Relaxed structures: Ia-3 La2O3(110) on P31c Si3N4(10-10)

1 cell of La2O3(110) on 2 of Si3N4(10-10), with [1-1-1] along [1-213]; the film is strained by −0.9% and −3.4% in the plane and +2.2% along its normal. The learned potential PET-MAD placed the film on the substrate, for up to three pairs of terminations. DFT then relaxed up to 6 Å on each side of the interface, with the rest of the substrate held and the rest of the film rigid, and the same atoms of each slab alone.

The interface (40 La, 96 N, 60 O and 72 Si atoms), relaxed in r2SCAN+rVV10:
268
Lattice="5.6136 7.7442 0 -5.6136 7.7442 0 0 0 53.76" pbc="T T F"
Si -0.043 0.753 7.211
Si -0.043 8.497 7.211
N -4.016 8.797 7.353
N 1.598 8.797 7.353
N 2.188 3.832 7.488
N 2.188 11.576 7.488
N 0.08 6.882 7.702
N -1.338 9.376 7.683
N 4.275 9.376 7.683
N 0.08 14.626 7.702
Si -2.974 10.081 7.835
Si 2.639 10.081 7.835
N -2.663 6.314 8.059
N 2.951 6.314 8.059
Si -3.933 7.311 8.313
Si 1.681 7.311 8.313
Si -2.955 4.718 8.803
Si 2.658 4.718 8.803
Si -1.159 6.425 8.822
Si 4.455 6.425 8.822
N -1.267 4.861 9.498
Si -1.208 9.325 9.501
Si 4.406 9.325 9.501
N -1.267 12.605 9.498
N -2.721 10.049 9.652
N 2.893 10.049 9.652
N 0.167 2.43 9.99
N -4.028 7.73 9.983
N -1.152 7.704 9.996
N 1.585 7.73 9.983
N 4.462 7.704 9.996
N 0.167 10.174 9.99
N 1.467 4.974 10.116
N 1.467 12.718 10.116
Si -0.031 4.106 10.428
Si -0.031 11.85 10.428
Si -4.014 9.356 10.514
Si 1.6 9.355 10.514
Si -3.997 6.413 11.066
Si 1.617 6.413 11.066
Si -1.172 7.4 11.669
Si 4.442 7.4 11.669
N -2.595 6.502 12.065
N 0.223 6.506 12.088
N 3.018 6.502 12.065
N 0.223 14.25 12.088
N -0.316 3.872 12.16
N -4.083 9.431 12.235
N 1.53 9.431 12.235
N -0.316 11.616 12.16
N -1.277 8.902 12.54
N 4.337 8.902 12.54
Si -0.001 2.301 12.811
Si -0.001 10.045 12.811
Si -0.001 5.221 13.195
Si -0.001 12.966 13.195
Si -2.808 9.093 13.361
Si 2.806 9.093 13.361
Si -2.808 6.173 13.745
Si 2.806 6.173 13.745
N 1.53 5.03 14.015
N 1.53 12.774 14.015
N -1.277 5.559 14.32
N -1.277 13.303 14.32
N -3.123 7.744 14.395
N 2.491 7.744 14.395
N 0.218 2.664 14.497
N -2.589 10.372 14.518
N 0.218 10.409 14.497
N 3.025 10.372 14.518
Si 1.64 3.558 14.932
Si 1.64 11.303 14.932
Si -1.166 2.557 15.51
Si -1.166 10.301 15.51
Si -1.166 5.501 16.053
Si -2.808 7.966 16.081
Si 2.806 7.966 16.081
Si -1.166 13.245 16.053
N -1.277 8.772 16.326
N 4.337 8.772 16.326
N -1.163 3.872 16.631
N 1.644 3.872 16.631
N -2.589 6.324 16.61
N 3.025 6.324 16.61
N -1.163 11.616 16.631
N 1.644 11.616 16.631
N 0.218 6.324 16.652
N 0.218 14.068 16.652
N -4.083 8.772 16.936
N 1.53 8.772 16.936
Si -0.001 0.222 17.181
Si -3.973 5.501 17.209
Si 1.64 5.501 17.209
Si -0.001 7.966 17.181
Si 1.64 2.557 17.753
Si 1.64 10.301 17.753
Si -1.166 3.558 18.331
Si -1.166 11.303 18.331
N 0.218 2.628 18.744
N 0.218 10.372 18.744
N -2.589 10.409 18.765
N 3.024 10.409 18.765
N 1.53 5.559 18.942
N -0.316 7.744 18.867
N 5.298 7.744 18.867
N 1.53 13.303 18.942
N -1.277 5.03 19.247
N -1.277 12.774 19.247
Si -0.001 6.173 19.518
Si -0.001 13.917 19.518
Si -0.001 1.349 19.902
Si -0.001 9.093 19.902
Si -2.808 5.221 20.067
Si 2.806 5.221 20.067
Si -2.808 10.045 20.451
Si 2.806 10.045 20.451
N -4.083 8.902 20.722
N 1.53 8.902 20.722
N -1.266 9.463 21
N 4.348 9.451 21.021
N 2.486 3.887 21.13
N -2.574 6.512 21.181
N 0.222 6.516 21.205
N 3.031 6.484 21.227
N 2.54 11.634 21.154
N 0.221 14.23 21.199
Si -3.976 7.393 21.615
Si 1.645 7.419 21.631
Si 4.453 6.374 22.222
Si -1.181 6.468 22.201
Si -1.139 9.449 22.72
Si 4.423 9.373 22.739
Si 2.764 4.134 22.846
Si -2.804 4.135 22.879
N -1.332 5.056 23.228
N -2.596 10.208 23.249
N -1.305 12.666 23.177
N -3.959 7.659 23.295
N 4.416 7.727 23.259
N -1.167 7.821 23.251
N 1.648 7.782 23.306
N 3.034 10.213 23.334
N 0.204 10.272 23.369
N 0.154 2.323 23.535
Si -3.927 9.301 23.748
N 1.571 4.955 23.824
Si 1.607 9.415 23.836
N 1.533 12.599 23.834
Si -0.057 11.846 24.174
Si -0.097 4.821 24.483
Si 1.686 6.544 24.523
Si -4.042 6.424 24.575
Si -1.176 7.42 24.91
Si 4.511 7.383 24.921
Si -0.046 2.306 25.291
N 0.129 6.408 25.277
N -4.045 9.455 25.492
N 0.179 14.276 25.506
N -2.711 6.916 25.576
N 2.95 6.948 25.629
N 1.552 9.369 25.592
N -0.428 3.828 25.812
N -0.441 11.435 25.795
N 4.439 8.905 25.865
N -1.217 8.788 25.952
Si -2.92 8.512 26.285
Si 0.079 9.91 26.29
Si 2.811 8.545 26.351
La 4.783 6.715 27.882
O -3.071 8.661 27.897
O 0.134 9.669 27.946
La -1.393 3.251 28.02
O 2.896 8.676 27.969
La -1.824 11.267 27.968
La -1.027 7.173 28.227
O -2.12 5.283 28.273
O 2.898 5.526 28.467
O -0.025 12.504 28.698
O 0.245 3.22 29.67
La -3.869 5.362 29.93
O 0.097 15.124 29.912
O 0.476 7.062 29.998
La 1.537 9.154 30.021
O 2.889 11.027 30.114
La -3.916 9.078 30.182
O -2.383 10.866 30.318
La 1.683 5.063 30.38
O -2.41 7.261 30.363
La -1.169 3.064 31.872
O 3.061 8.781 31.972
O 0.14 9.303 31.956
O 0.598 12.859 32.046
La 4.792 7.149 32.126
La -0.863 7.173 32.144
O 0.526 1.473 32.3
O 0.101 5.021 32.293
O 3.101 5.512 32.272
La -1.14 11.238 32.363
O -2.526 7.123 33.877
La 1.706 9.265 33.93
O -2.332 3.436 33.965
O -2.773 10.877 34.112
La 1.658 5.212 34.184
La 1.657 12.954 34.185
O 0.473 7.293 34.255
La -4.003 8.899 34.441
O 0.035 14.73 34.407
O 0.226 11.046 34.49
La -1.15 6.963 35.977
O 0.217 4.921 36.131
O 3.177 5.403 36.075
O 2.76 8.964 36.094
La -1.488 3.283 36.236
La -1.427 11.024 36.232
O 0.212 1.635 36.334
O -2.851 5.328 36.377
O -2.436 8.893 36.391
La 4.471 7.334 36.489
La 1.619 5.399 38.023
O 0.226 10.987 37.977
O 0.031 7.304 38.061
O 0.472 14.745 38.212
La -3.956 9.078 38.282
La 1.659 9.083 38.283
O -2.779 11.161 38.354
O 3.285 10.863 38.501
La 1.695 12.765 38.54
O 3.089 7.179 38.586
La -1.157 10.831 40.074
O 0.137 1.529 40.17
O 0.555 5.099 40.19
O -2.512 8.787 40.231
La -0.806 7.141 40.328
La 4.742 7.141 40.331
O -2.512 5.504 40.431
O 0.549 9.202 40.471
O 0.139 12.761 40.489
La -1.148 3.459 40.586
O 3.066 7.149 42.046
La -3.909 9.269 42.111
O -2.344 11.188 42.122
O 2.846 10.875 42.321
La 1.64 5.206 42.366
O -5.127 7.297 42.41
La 1.684 12.969 42.355
O 0.025 6.993 42.614
La 1.605 8.903 42.593
O 0.211 3.3 42.676
La 4.499 6.981 44.135
O -2.794 8.953 44.245
O -2.454 5.412 44.292
O 0.23 12.684 44.255
La -1.434 11.009 44.371
La -1.421 3.297 44.486
O 2.78 5.304 44.531
O 3.139 8.889 44.611
O 0.268 9.347 44.603
La -1.08 7.267 44.811
O 0.378 3.385 45.982
La 1.62 13.218 46.131
O 0.095 15.136 46.055
La -3.899 9.07 46.3
La 1.701 9.102 46.347
O 0.762 6.996 46.389
O 2.568 11.14 46.436
O -2.307 10.916 46.536
La 1.822 4.953 46.586
O -2.592 7.202 46.597

The strained slab of Ia-3 La2O3(110) alone (40 La and 60 O atoms), relaxed in r2SCAN+rVV10:
100
Lattice="5.6136 7.7442 0 -5.6136 7.7442 0 0 0 32" pbc="T T F"
La 4.454 6.921 6.646
O -2.201 5.357 6.729
O -2.881 9.052 6.75
O 0.085 12.735 6.799
La -1.414 3.295 6.915
O 3.358 8.935 6.945
La -1.553 11.046 6.874
O 2.862 5.472 7.088
La -1.233 7.437 7.114
O 0.013 9.459 7.208
O 0.225 3.281 8.498
La 1.624 13.125 8.475
O 0.009 15.054 8.591
La 1.671 9.041 8.747
O 0.429 7.006 8.774
La -3.965 9.104 8.837
O 2.895 11.142 8.829
La 1.693 5.071 9.123
O -2.523 7.216 9.103
O -2.352 10.899 9.079
La -1.163 3.09 10.652
O 0.167 9.28 10.724
O 0.602 12.839 10.711
O 3.128 8.797 10.784
La 4.827 7.147 10.885
La -0.862 7.173 10.886
O 0.537 1.484 11.039
O 3.119 5.523 11.006
O 0.127 5.031 11.057
La -1.117 11.215 11.13
O -2.519 7.129 12.622
O -2.325 3.442 12.709
La 1.713 9.271 12.674
La 1.664 5.218 12.929
O -2.767 10.882 12.856
La 1.664 12.96 12.93
O 0.479 7.299 13
La -3.996 8.904 13.185
O 0.233 11.052 13.235
O 0.041 14.736 13.152
La -1.144 6.969 14.722
O 3.183 5.409 14.82
O 2.766 8.97 14.839
O 0.223 4.927 14.875
La -1.482 3.288 14.981
La -1.421 11.03 14.976
O 0.219 1.64 15.078
O -2.844 5.334 15.122
O -2.43 8.899 15.135
La 4.478 7.34 15.233
O 0.232 10.992 16.721
La 1.626 5.405 16.767
O 0.037 7.31 16.805
La -3.949 9.084 17.027
La 1.666 9.089 17.027
O 0.479 14.751 16.957
O -2.772 11.167 17.099
O 3.292 10.868 17.245
O 3.095 7.185 17.33
La 1.702 12.771 17.285
La -1.15 10.837 18.818
O 0.144 1.535 18.915
O 0.561 5.105 18.935
O -2.506 8.793 18.975
La -0.8 7.147 19.073
La 4.748 7.147 19.076
O -2.506 5.51 19.175
O 0.556 9.208 19.216
O 0.146 12.767 19.233
La -1.141 3.465 19.33
O 3.072 7.155 20.79
La -3.902 9.275 20.856
O -2.338 11.194 20.867
La 1.647 5.212 21.11
O 2.853 10.881 21.065
La 1.691 12.975 21.1
O -5.12 7.303 21.155
La 1.612 8.909 21.338
O 0.217 3.306 21.421
O 0.031 6.999 21.359
La 4.505 6.987 22.88
O -2.447 5.417 23.037
O -2.787 8.958 22.989
O 0.237 12.69 22.999
La -1.427 11.015 23.116
La -1.414 3.303 23.231
O 2.786 5.31 23.276
O 0.275 9.353 23.347
O 3.146 8.895 23.355
La -1.074 7.273 23.555
O 0.384 3.39 24.726
O 0.101 15.142 24.8
La 1.626 13.223 24.876
La -3.893 9.076 25.045
O 0.768 7.002 25.134
La 1.708 9.107 25.091
O 2.574 11.146 25.181
La 1.829 4.959 25.331
O -2.585 7.208 25.341
O -2.3 10.922 25.28

The interface (40 La, 96 N, 60 O and 72 Si atoms), relaxed in r2SCAN+rVV10:
268
Lattice="5.6136 7.7442 0 -5.6136 7.7442 0 0 0 53.76" pbc="T T F"
Si -0.043 0.753 7.133
Si -0.043 8.497 7.133
N -4.016 8.797 7.275
N 1.598 8.797 7.275
N 2.188 3.832 7.41
N 2.188 11.576 7.41
N 0.08 6.882 7.624
N -1.338 9.376 7.605
N 4.275 9.376 7.605
N 0.08 14.626 7.624
Si -2.974 10.081 7.757
Si 2.639 10.081 7.757
N -2.663 6.314 7.981
N 2.951 6.314 7.981
Si -3.933 7.311 8.235
Si 1.681 7.311 8.235
Si -2.955 4.718 8.725
Si 2.658 4.718 8.725
Si -1.159 6.425 8.744
Si 4.455 6.425 8.744
N -1.267 4.861 9.42
Si -1.208 9.325 9.423
Si 4.406 9.325 9.423
N -1.267 12.605 9.42
N -2.721 10.049 9.574
N 2.893 10.049 9.574
N 0.167 2.43 9.912
N -4.028 7.73 9.905
N -1.152 7.704 9.918
N 1.585 7.73 9.905
N 4.462 7.704 9.918
N 0.167 10.174 9.912
N 1.467 4.974 10.038
N 1.467 12.718 10.038
Si -0.031 4.106 10.35
Si -0.031 11.85 10.35
Si -4.014 9.356 10.436
Si 1.6 9.355 10.436
Si -3.997 6.413 10.988
Si 1.617 6.413 10.988
Si -1.172 7.4 11.591
Si 4.442 7.4 11.591
N -2.595 6.502 11.987
N 0.223 6.506 12.01
N 3.018 6.502 11.987
N 0.223 14.25 12.01
N -0.316 3.872 12.082
N -0.316 11.616 12.082
N -4.083 9.431 12.157
N 1.53 9.431 12.157
N -1.277 8.902 12.462
N 4.337 8.902 12.462
Si -0.001 2.301 12.733
Si -0.001 10.045 12.733
Si -0.001 5.221 13.117
Si -0.001 12.966 13.117
Si -2.808 9.093 13.282
Si 2.806 9.093 13.282
Si -2.808 6.173 13.666
Si 2.806 6.173 13.666
N 1.53 5.03 13.937
N 1.53 12.774 13.937
N -1.277 5.559 14.242
N -1.277 13.303 14.242
N -3.123 7.744 14.317
N 2.491 7.744 14.317
N 0.218 2.664 14.419
N -2.589 10.372 14.44
N 0.218 10.409 14.419
N 3.025 10.372 14.44
Si 1.64 3.558 14.853
Si 1.64 11.303 14.853
Si -1.166 2.557 15.431
Si -1.166 10.301 15.431
Si -1.166 5.501 15.975
Si -2.808 7.966 16.003
Si 2.806 7.966 16.003
Si -1.166 13.245 15.975
N -1.277 8.772 16.248
N 4.337 8.772 16.248
N -2.589 6.324 16.532
N 3.025 6.324 16.532
N -1.163 3.872 16.553
N 1.644 3.872 16.553
N 0.218 6.324 16.574
N -1.163 11.616 16.553
N 1.644 11.616 16.553
N 0.218 14.068 16.574
N -4.083 8.772 16.858
N 1.53 8.772 16.858
Si -0.001 0.222 17.102
Si -3.973 5.501 17.131
Si 1.64 5.501 17.131
Si -0.001 7.966 17.102
Si 1.64 2.557 17.674
Si 1.64 10.301 17.674
Si -1.166 3.558 18.252
Si -1.166 11.303 18.252
N 0.218 2.628 18.666
N -2.589 10.409 18.687
N 0.218 10.372 18.666
N 3.024 10.409 18.687
N -0.316 7.744 18.788
N 5.298 7.744 18.788
N 1.53 5.559 18.864
N 1.53 13.303 18.864
N -1.277 5.03 19.169
N -1.277 12.774 19.169
Si -0.001 6.173 19.439
Si -0.001 13.917 19.439
Si -0.001 1.349 19.823
Si -0.001 9.093 19.823
Si -2.808 5.221 19.989
Si 2.806 5.221 19.989
Si -2.808 10.045 20.373
Si 2.806 10.045 20.373
N -4.083 8.902 20.643
N 1.53 8.902 20.643
N -1.277 9.442 20.921
N 2.478 3.882 21.046
N 4.348 9.439 20.951
N -2.577 6.515 21.114
N 0.214 6.53 21.128
N 3.028 6.498 21.128
N 2.538 11.632 21.067
N 0.223 14.247 21.117
Si 1.643 7.42 21.548
Si -3.976 7.399 21.55
Si 4.445 6.398 22.119
Si -1.182 6.486 22.136
Si -1.139 9.426 22.638
Si 4.434 9.352 22.673
Si -2.776 4.137 22.779
Si 2.775 4.123 22.753
N -1.284 12.656 22.995
N -1.307 5.04 23.106
N -3.963 7.659 23.24
N 4.419 7.702 23.216
N -1.168 7.82 23.228
N 1.659 7.772 23.222
N -2.584 10.202 23.194
N 0.251 10.256 23.177
N 3.052 10.216 23.253
N 0.17 2.318 23.455
N 1.605 4.958 23.73
Si -3.917 9.294 23.709
Si 1.627 9.402 23.738
N 1.561 12.64 23.712
Si -0.008 11.847 23.881
Si -0.073 4.812 24.333
Si -4.037 6.446 24.538
Si 1.69 6.548 24.457
Si 4.475 7.344 24.9
Si -1.159 7.422 24.915
Si -0.078 2.303 25.198
N 0.127 6.367 25.161
N -4.078 9.414 25.459
N 1.526 9.372 25.488
N -0.434 11.478 25.467
N 0.169 14.259 25.497
N -2.711 6.957 25.558
N 2.911 6.954 25.606
N -0.444 3.834 25.669
N 4.413 8.902 25.735
N -1.168 8.806 25.979
Si 0.058 10.026 26.099
Si -2.881 8.572 26.313
Si 2.805 8.605 26.314
La -0.488 12.612 27.513
O 0.245 10.275 27.748
O -3.124 8.821 27.906
O 2.915 8.902 27.901
La -0.087 0.305 28.006
La -0.379 4.534 27.961
O -4.412 6.177 28.199
O 0.477 6.455 28.316
La -0.713 8.26 28.608
O 4.039 6.424 28.817
O 1.132 4.087 29.762
O -1.908 4.448 29.795
La 2.172 10.292 29.793
La 2.12 6.34 30.075
O -5.05 8.366 30.181
La -3.666 6.152 30.292
O 0.902 8.438 30.36
O -2.018 7.851 30.503
La -3.368 9.911 30.487
O 0.673 11.849 30.453
La -0.604 4.14 31.869
O 3.408 9.996 31.924
O 3.613 6.298 31.988
O -1.766 10.265 32.173
O 0.637 6.07 32.25
La -0.509 8.198 32.294
La 5.024 8.185 32.252
O 0.886 2.433 32.466
O -4.588 6.427 32.52
La -0.514 12.244 32.481
La 2.252 6.432 34.028
O -1.65 4.42 34.144
O -2.067 7.989 34.124
O 0.897 8.476 34.185
La -3.077 10.122 34.285
La 2.603 10.122 34.282
O 3.959 8.061 34.425
O 0.897 11.758 34.385
O -2.065 12.245 34.443
La -3.353 6.06 34.54
O 0.883 2.395 36.025
O 1.077 6.082 36.112
La -0.498 7.997 36.078
La -0.547 4.309 36.333
La -0.547 12.05 36.332
O 0.635 14.13 36.26
O -1.732 9.969 36.403
O -1.979 6.217 36.638
La 5.02 8.364 36.589
O 3.444 10.277 36.555
La -3.355 10.299 38.125
O 0.555 8.299 38.242
O 0.972 11.86 38.223
O -1.988 12.341 38.279
La -3.632 6.239 38.38
La 1.921 6.236 38.384
O 0.558 4.191 38.525
O 3.621 7.884 38.482
O -4.641 8.369 38.539
La 2.266 9.928 38.637
O -1.979 6.276 40.125
O -2.174 9.959 40.209
La -0.585 11.864 40.171
O -1.733 2.518 40.36
La -0.545 8.18 40.431
La 5.067 8.185 40.43
O 0.63 13.846 40.502
O 1.081 6.4 40.649
La -0.509 4.498 40.688
O 0.884 10.084 40.734
La -3.332 6.429 42.216
O 3.531 7.995 42.294
O -4.708 8.489 42.339
O -1.684 12.195 42.299
La -3.014 10.117 42.457
La 2.529 10.137 42.461
O 0.908 4.021 42.559
O -2.048 4.5 42.637
O -1.617 8.064 42.637
La 2.235 6.066 42.686
La 5.096 8.044 44.221
O 0.882 10.176 44.23
O 1.055 13.868 44.248
O 0.693 6.357 44.515
La -0.559 12.07 44.48
La -0.541 4.259 44.594
O 3.82 9.965 44.574
O -2.198 10.278 44.742
O 3.628 6.246 44.859
La -0.59 8.338 44.854
O -2.169 4.67 46.147
O -4.983 8.433 46.242
La 2.161 10.402 46.229
O 1.157 4.16 46.414
La -3.742 6.263 46.437
La 2.011 6.267 46.446
O -2.105 7.962 46.535
O 1.217 8.315 46.606
O 0.504 12.017 46.568
La -3.374 9.893 46.698

The strained slab of Ia-3 La2O3(110) alone (40 La and 60 O atoms), relaxed in r2SCAN+rVV10:
100
Lattice="5.6136 7.7442 0 -5.6136 7.7442 0 0 0 32" pbc="T T F"
O 0.777 10.184 6.611
La 5.183 7.932 6.666
O 1.054 13.892 6.671
O 0.344 6.363 6.815
O -1.5 2.212 6.896
La -0.528 4.316 6.911
La -0.515 12.051 6.879
La -0.599 8.444 7.102
O -2.104 10.362 7.184
O 3.779 6.357 7.275
La 2.285 10.266 8.429
O 0.913 4.114 8.642
O -1.969 4.58 8.645
O -5.068 8.279 8.703
La -3.684 6.242 8.846
La 1.942 6.264 8.757
O 0.93 8.386 8.941
O -2.006 7.912 8.986
O 0.565 11.94 8.966
La -3.345 9.94 9.106
La -0.627 4.119 10.638
O 3.593 6.271 10.574
O 3.402 9.965 10.64
O -1.75 10.271 10.837
O 0.609 6.104 10.928
La -0.547 8.2 10.89
La 5.019 8.179 10.881
O -4.567 6.413 11.113
La -0.524 12.252 11.136
O 0.833 2.372 11.201
La 2.231 6.432 12.671
O -1.672 4.42 12.787
O -2.089 7.99 12.767
O 0.875 8.476 12.827
La -3.099 10.122 12.928
La 2.581 10.122 12.925
O 0.875 11.759 13.027
O 3.936 8.061 13.068
O -2.087 12.246 13.085
La -3.374 6.06 13.182
O 0.861 2.395 14.668
La -0.52 7.997 14.72
O 1.055 6.082 14.755
O 0.613 14.13 14.902
La -0.569 4.309 14.976
O -1.754 9.969 15.046
La -0.569 12.051 14.975
La 4.998 8.364 15.231
O 3.422 10.277 15.198
O -2.001 6.217 15.281
La -3.377 10.299 16.768
O 0.533 8.299 16.885
O 0.95 11.86 16.866
O -2.01 12.341 16.921
La -3.654 6.239 17.022
La 1.899 6.236 17.027
O 3.599 7.884 17.124
O 0.536 4.191 17.168
O -4.663 8.37 17.181
La 2.245 9.928 17.279
O -2.001 6.276 18.767
La -0.607 11.864 18.813
O -2.196 9.959 18.851
O -1.754 2.518 19.003
La -0.567 8.18 19.073
La 5.045 8.185 19.073
O 0.608 13.846 19.145
La -0.531 4.498 19.331
O 1.059 6.4 19.291
O 0.862 10.084 19.377
La -3.354 6.429 20.859
O 3.509 7.995 20.936
O -1.706 12.195 20.942
O -4.73 8.49 20.982
La -3.036 10.117 21.1
La 2.507 10.137 21.104
O 0.886 4.021 21.202
O -2.07 4.5 21.28
La 2.213 6.066 21.329
O -1.639 8.064 21.279
La 5.074 8.045 22.864
O 0.86 10.177 22.873
O 1.033 13.868 22.891
La -0.581 12.07 23.123
La -0.563 4.259 23.237
O 0.671 6.357 23.157
O 3.798 9.965 23.217
O -2.22 10.278 23.385
O 3.606 6.246 23.502
La -0.612 8.338 23.496
O -2.191 4.67 24.789
O -5.005 8.433 24.885
La 2.139 10.402 24.872
O 1.135 4.16 25.057
La -3.764 6.263 25.08
La 1.989 6.267 25.089
O -2.127 7.962 25.177
O 1.195 8.315 25.249
O 0.482 12.017 25.211
La -3.396 9.893 25.341

The interface (40 La, 96 N, 60 O and 72 Si atoms), relaxed in r2SCAN+rVV10:
268
Lattice="5.6136 7.7442 0 -5.6136 7.7442 0 0 0 53.76" pbc="T T F"
N 0.843 6.242 6.735
N 0.843 13.987 6.735
N -4.096 9.035 6.918
N 1.518 9.035 6.918
N -2.829 3.973 7.316
N 2.784 3.973 7.316
Si -4.936 7.752 7.426
Si 0.678 7.752 7.426
Si -3.775 5.329 7.617
Si 1.839 5.329 7.617
Si 1.753 2.566 7.927
Si 1.753 10.31 7.927
Si -1.454 3.574 8.585
Si -1.454 11.318 8.585
N 0.137 2.799 8.822
N 0.137 10.543 8.822
N -0.168 7.744 8.968
N 5.445 7.744 8.968
N -2.599 10.151 9.125
N 3.015 10.151 9.125
N 1.544 5.553 9.291
N 1.544 13.297 9.291
N -1.34 5.07 9.49
N -1.34 12.814 9.49
Si -0.017 6.179 9.745
Si -0.017 13.924 9.745
Si -0.034 1.431 10.013
Si -0.034 9.175 10.013
Si -2.817 5.232 10.408
Si 2.796 5.232 10.408
Si -2.828 9.982 10.774
Si 2.785 9.982 10.774
N -4.171 8.925 10.987
N 1.443 8.925 10.987
N -1.266 9.395 11.274
N 4.348 9.395 11.274
N 2.494 3.848 11.378
N 0.181 6.541 11.433
N 2.494 11.592 11.378
N 0.181 14.285 11.433
N -2.62 6.516 11.527
N 2.994 6.516 11.527
Si -4.027 7.454 11.889
Si 1.587 7.454 11.889
Si -1.166 6.429 12.475
Si 4.447 6.429 12.475
Si -1.166 1.629 13.018
Si -2.808 4.094 13.046
Si 2.806 4.094 13.046
Si -1.166 9.373 13.018
N -1.277 4.9 13.291
N -1.277 12.644 13.291
N 0.218 2.452 13.617
N -3.97 7.744 13.596
N -1.163 7.744 13.596
N 1.644 7.744 13.596
N 4.45 7.744 13.596
N -2.589 10.196 13.575
N 0.218 10.196 13.617
N 3.024 10.196 13.575
N 1.53 4.9 13.901
N 1.53 12.644 13.901
Si -0.001 4.094 14.145
Si -0.001 11.838 14.145
Si -3.973 9.373 14.174
Si 1.64 9.373 14.174
Si -3.973 6.429 14.717
Si 1.64 6.429 14.717
Si -1.166 7.431 15.295
Si 4.447 7.431 15.295
N -2.589 6.536 15.73
N 0.218 6.5 15.709
N 3.024 6.536 15.73
N 0.218 14.244 15.709
N -0.316 3.872 15.831
N -0.316 11.616 15.831
N -4.083 9.431 15.907
N 1.53 9.431 15.907
N -1.277 8.902 16.212
N 4.337 8.902 16.212
Si -0.001 2.301 16.483
Si -0.001 10.045 16.483
Si -0.001 5.221 16.866
Si -0.001 12.966 16.866
Si -2.808 9.093 17.032
Si 2.806 9.093 17.032
Si -2.808 6.173 17.416
Si 2.806 6.173 17.416
N 1.53 5.03 17.686
N 1.53 12.774 17.686
N -1.277 5.559 17.992
N -1.277 13.303 17.992
N -3.123 7.744 18.067
N 2.491 7.744 18.067
N 0.218 2.664 18.169
N -2.589 10.372 18.19
N 0.218 10.409 18.169
N 3.025 10.372 18.19
Si 1.64 3.558 18.603
Si 1.64 11.303 18.603
Si -1.166 2.557 19.181
Si -1.166 10.301 19.181
Si -1.166 5.501 19.724
Si -1.166 13.245 19.724
Si -2.808 7.966 19.753
Si 2.806 7.966 19.753
N -1.277 8.772 19.997
N 4.337 8.772 19.997
N -1.163 3.872 20.303
N 1.644 3.872 20.303
N -2.589 6.324 20.282
N 0.218 6.324 20.323
N 3.025 6.324 20.282
N -1.163 11.616 20.303
N 1.644 11.616 20.303
N 0.218 14.068 20.323
N -4.083 8.772 20.608
N 1.53 8.772 20.608
Si -0.001 0.222 20.852
Si -3.973 5.501 20.881
Si 1.64 5.501 20.881
Si -0.001 7.966 20.852
Si 1.595 2.569 21.421
Si 1.598 10.313 21.421
Si -1.262 3.591 22.011
Si -1.256 11.333 22.007
N 0.14 2.645 22.371
N 0.142 10.381 22.364
N -0.299 7.704 22.515
N 5.308 7.725 22.514
N -2.677 10.45 22.476
N 2.928 10.459 22.491
N 1.531 5.503 22.637
N 1.53 13.254 22.637
N -1.386 5.053 22.922
N -1.374 12.808 22.9
Si -0.033 6.093 23.128
Si -0.033 13.857 23.108
Si -0.06 1.364 23.486
Si -0.052 9.092 23.472
Si -2.858 5.264 23.92
Si 2.772 5.264 23.903
Si -2.849 10.119 24.172
Si 2.737 10.127 24.188
N -4.197 9.014 24.444
N 1.415 8.992 24.439
N -1.339 9.359 24.567
N 4.258 9.38 24.585
N 0.171 6.288 24.782
N 0.167 14.096 24.757
N 2.736 3.892 24.998
N 2.661 11.641 25.041
N -2.708 6.679 25.064
N 2.909 6.664 25.07
Si -4.265 7.482 25.278
Si 1.343 7.458 25.294
Si 4.508 6.5 25.939
Si -1.112 6.49 25.962
Si -0.921 1.526 26.202
Si -0.833 9.282 26.167
N -0.007 0.15 26.596
N 0.025 7.876 26.552
Si -2.388 4.039 26.838
Si -2.267 11.768 26.762
N -1.381 5.379 27.137
N -1.239 13.08 27.076
N -1.424 2.64 27.239
N -1.402 10.339 27.22
O 2.025 4.061 27.688
O 1.973 11.742 27.891
O 2.251 8.056 28.628
La 0.713 2.338 28.721
La 0.933 6.099 28.679
La 0.797 13.801 28.726
O -3.844 8.11 28.995
La 0.589 9.645 29.007
O -0.45 7.642 29.459
O 0.31 4.264 29.944
O -0.775 13.753 30.384
La -1.988 3.938 30.461
O -0.605 1.848 30.564
O -3.453 5.764 30.674
La -2.243 7.946 30.749
La 3.355 7.974 30.713
O -1.141 10.101 30.659
O 1.939 10.016 30.952
O 1.921 6.229 31.113
La -2.334 12.046 31.057
La 0.565 13.928 32.509
O -1.25 4.163 32.645
O -0.723 7.794 32.686
O -3.725 8.206 32.7
La 0.201 2.116 32.816
La 0.268 9.9 32.773
O 1.904 3.764 32.919
O -0.804 12.024 32.899
La 0.531 5.819 32.989
O 4.504 7.794 32.964
O 1.906 9.906 34.528
O -3.902 5.849 34.615
La -2.326 7.764 34.58
La -2.277 4.075 34.836
O 2.153 6.152 34.762
La -2.278 11.817 34.835
O -1.093 9.735 34.906
O -0.655 2.299 35.058
O -0.846 5.983 35.141
La 3.383 8.13 35.091
La 0.53 10.066 36.628
O 1.817 3.882 36.726
O -3.38 8.065 36.745
O -0.837 12.108 36.781
La 0.807 6.005 36.882
La 0.868 13.746 36.887
O 4.781 7.65 36.984
O 1.816 8.136 37.041
O 2.231 11.701 37.028
La 0.522 1.95 37.139
O -0.846 6.042 38.627
O -0.651 9.725 38.711
La -2.24 11.63 38.673
O -1.092 2.284 38.862
La -2.28 7.946 38.933
La 3.336 7.951 38.933
O 2.159 5.868 39.005
La -2.315 4.264 39.191
O -3.905 6.166 39.151
O -3.709 9.85 39.236
La 0.536 6.198 40.724
O 4.856 7.756 40.821
O -1.175 11.93 40.841
O 1.892 8.242 40.881
La 0.252 2.144 40.982
La 0.186 9.888 40.979
O -0.759 4.268 41.139
O -1.17 7.827 41.122
O 1.892 11.525 41.081
La 0.528 13.57 41.236
O -3.686 9.88 42.696
O 1.724 5.841 42.773
La 3.289 7.76 42.762
La -2.304 4.06 43.006
O -3.466 6.154 42.971
La -2.26 11.823 43.016
O -1.107 1.988 43.061
La -2.225 8.126 43.244
O -0.645 10.036 43.265
O -0.831 13.729 43.327
La 0.495 2.304 44.785
O -0.85 4.345 44.905
O 2.174 8.076 44.895
O 1.834 11.617 44.943
La 0.814 6.019 45.022
La 0.801 13.732 45.137
O 2.214 3.981 45.181
O -0.888 7.682 45.253
O -3.759 8.14 45.261
La 0.46 9.761 45.461
O -0.998 13.644 46.632
O -0.715 1.893 46.706
La -2.24 3.811 46.782
La -2.321 7.927 46.997
La 3.279 7.958 46.951
O -1.382 10.033 47.04
O -3.188 5.889 47.087
O 1.687 6.113 47.187
O 1.972 9.827 47.247
La -2.442 12.076 47.237
